Relaxed structures: β-Al0.5In0.25Ga1.25O3/β-Al1.5In0.25Ga0.25O3 on β-Al0.75Ga1.25O3(−201)

Each layer is strained to the substrate's lattice, and an alloy is one ordered cell. In a superlattice, the layers' middles were held while the interfaces relaxed.

A superlattice of the two layers (Al24Ga18In6O72), relaxed in r2SCAN:
120
Lattice="14.5304 0 0 0 2.991 0 5.9009 0 28.1989" pbc="T T T"
In 4.999 0 0.028
Al 2.152 1.496 0.03
O 10.56 1.496 0.929
O 12.826 0 0.99
O 3.077 0 1.073
O 8.247 0 1.24
O 0.784 1.496 1.279
O 5.688 1.496 1.274
Ga 14.458 0 1.875
Ga 7.389 1.496 1.876
Ga 10.833 1.496 2.768
Ga 3.367 0 2.929
O 9.987 0 3.403
O 2.514 1.496 3.549
O 14.755 0 3.736
O 7.275 1.496 3.724
O 12.426 1.496 3.663
O 4.958 0 3.853
Ga 13.037 0 4.729
Al 1.137 1.496 4.739
In 8.396 0 4.795
Al 5.584 1.496 4.801
O 14.015 1.496 5.726
O 1.734 0 5.765
O 6.491 0 5.85
O 11.587 0 6.022
O 4.21 1.496 6.04
O 9.048 1.496 6.065
Ga 3.359 0 6.644
Ga 10.744 1.496 6.67
Ga 14.251 1.496 7.562
Ga 6.786 0 7.705
O 13.388 0 8.172
O 5.929 1.496 8.323
O 3.642 0 8.509
O 10.679 1.496 8.513
O 15.84 1.496 8.451
O 8.373 0 8.633
Ga 16.456 0 9.51
Al 4.551 1.496 9.514
In 11.806 0 9.56
Al 8.997 1.496 9.584
O 5.146 0 10.545
O 2.899 1.496 10.503
O 9.902 0 10.613
O 14.995 0 10.795
O 7.621 1.496 10.813
O 12.444 1.496 10.837
Ga 6.774 0 11.423
Ga 14.144 1.496 11.424
Ga 3.163 1.496 12.34
Ga 10.196 0 12.463
O 16.818 0 12.942
O 9.343 1.496 13.07
O 4.757 1.496 13.229
O 7.08 0 13.287
O 14.052 1.496 13.265
O 11.764 0 13.419
Ga 5.397 0 14.286
In 15.185 0 14.289
Al 7.999 1.496 14.298
Al 12.381 1.496 14.367
O 8.641 0 15.292
O 6.372 1.496 15.317
O 13.295 0 15.413
O 3.911 0 15.525
O 15.863 1.496 15.529
O 10.976 1.496 15.585
Al 10.206 0 16.108
Ga 17.561 1.496 16.088
Al 6.57 1.496 17.1
Al 13.541 0 17.202
O 5.768 0 17.607
O 12.754 1.496 17.729
O 10.401 0 17.914
O 17.442 1.496 17.926
O 8.099 1.496 17.969
O 15.088 0 18.057
In 4.07 0 18.924
Al 8.786 0 18.916
Al 11.355 1.496 18.93
Al 15.761 1.496 18.993
O 12.011 0 19.918
O 9.723 1.496 19.919
O 16.69 0 20.035
O 7.377 0 20.146
O 4.782 1.496 20.14
O 14.358 1.496 20.219
Al 13.586 0 20.737
Ga 6.484 1.496 20.697
Al 9.962 1.496 21.707
Al 16.931 0 21.824
O 9.173 0 22.233
O 16.148 1.496 22.354
O 13.794 0 22.54
O 6.317 1.496 22.539
O 11.495 1.496 22.583
O 18.482 0 22.676
Al 12.178 0 23.536
In 7.471 0 23.559
Al 14.752 1.496 23.555
Al 19.158 1.496 23.609
O 15.409 0 24.538
O 13.118 1.496 24.543
O 5.558 0 24.671
O 10.775 0 24.768
O 8.191 1.496 24.771
O 17.757 1.496 24.846
Ga 9.893 1.496 25.342
Al 16.98 0 25.358
Al 13.333 1.496 26.331
Al 5.804 0 26.465
O 12.55 0 26.861
O 19.546 1.496 27.004
O 17.169 0 27.161
O 9.752 1.496 27.184
O 14.859 1.496 27.205
O 7.369 0 27.294
Al 15.524 0 28.159
Al 18.118 1.496 28.169
